Relaxed point defects in PtPdSe2 (P21/c)

Each is one defect in a periodic cell, named by the atoms that it adds and removes. Nearby atoms may have rearranged, and its site needn't be the most stable one. Unless it was free, the lattice is the bulk crystal's, which may come from another functional.

One Se vacancy (Pd24Pt24Se47), relaxed in r2SCAN:
95
Lattice="7.0741 0 -11.6423 7.0956 -11.6556 0.0131 0 -23.3113 0" pbc="T T T"
Pd 10.61 -24.851 -11.096
Pd 10.616 -13.201 -11.107
Se 12.407 -28.022 -10.506
Se 8.854 -16.367 -10.507
Se 12.405 -16.351 -10.509
Se 8.88 -4.694 -10.508
Se 9.035 -9.579 -10.35
Se 12.192 -9.62 -10.417
Pd 12.402 -30.474 -10.329
Se 9.025 -21.256 -10.322
Se 12.171 -21.264 -10.326
Pt 8.814 -18.82 -10.316
Pd 12.374 -18.802 -10.315
Pt 8.863 -7.149 -10.347
Pd 7.052 -22.801 -10.138
Pd 7.056 -11.139 -10.114
Pt 7.078 -14.804 -9.98
Pt 7.086 -3.147 -9.984
Se 8.645 -24.605 -9.578
Se 8.647 -12.956 -9.587
Se 12.587 -12.971 -9.562
Se 12.586 -24.619 -9.527
Pt 10.645 -27.471 -8.937
Pt 10.631 -15.833 -8.946
Pt 10.611 -21.654 -8.455
Pt 10.628 -10.006 -8.539
Se 5.496 -18.771 -7.884
Se 8.665 -18.784 -7.868
Se 5.505 -7.119 -7.874
Se 8.668 -7.128 -7.902
Pt 7.065 -20.614 -7.477
Pt 7.081 -8.965 -7.484
Pd 7.09 -16.953 -7.355
Pd 7.097 -5.297 -7.366
Se 9.065 -27.077 -7.103
Pt 5.318 -24.625 -7.136
Pd 8.848 -24.625 -7.122
Se 5.134 -15.386 -7.104
Se 9.058 -15.436 -7.105
Pd 8.86 -12.98 -7.141
Pt 5.338 -12.94 -7.085
Se 5.124 -3.754 -7.121
Se 5.287 -22.176 -6.966
Se 8.853 -10.53 -6.965
Se 8.818 -22.18 -6.922
Se 5.305 -10.505 -6.904
Pd 10.633 -30.682 -6.343
Pd 10.655 -19.054 -6.321
Pd 3.551 -15.919 -5.288
Pd 3.547 -4.293 -5.298
Se 5.343 -24.438 -4.689
Se 8.891 -24.438 -4.665
Se 8.896 -12.798 -4.689
Se 5.418 -12.729 -4.625
Se 9.037 -31.212 -4.529
Pd 5.3 -21.987 -4.5
Pt 8.827 -22 -4.484
Se 9.055 -19.577 -4.507
Se 5.094 -19.53 -4.509
Pt 8.819 -10.35 -4.509
Se 5.171 -7.893 -4.491
Pd 5.624 -10.28 -4.434
Pd 7.09 -29.65 -4.266
Pd 7.081 -18.017 -4.252
Pt 7.111 -25.998 -4.146
Pt 7.127 -14.359 -4.15
Se 8.687 -27.837 -3.755
Se 8.691 -16.21 -3.754
Se 5.511 -27.833 -3.746
Se 5.514 -16.168 -3.74
Pt 3.563 -24.959 -3.13
Pt 3.588 -13.239 -3.113
Pt 3.498 -19.147 -2.675
Pt 3.551 -7.586 -2.665
Se 1.512 -22.003 -2.101
Se 1.518 -10.348 -2.057
Se 5.481 -22.02 -2.037
Pt 7.074 -31.861 -1.774
Pt 7.047 -20.156 -1.643
Pd 7.086 -12.125 -1.557
Pd 7.078 -23.85 -1.506
Pt 5.289 -27.848 -1.312
Se 5.116 -25.404 -1.276
Pd 1.767 -16.181 -1.325
Pt 5.291 -16.144 -1.307
Se 1.982 -13.713 -1.302
Se 5.143 -13.679 -1.27
Pd 1.806 -4.5 -1.324
Se 1.967 -2.02 -1.303
Se 5.311 -30.31 -1.135
Se 1.706 -18.655 -1.119
Se 5.268 -18.592 -1.122
Se 1.76 -6.966 -1.145
Pd 3.469 -10.1 -0.56
Pd 3.511 -21.776 -0.518
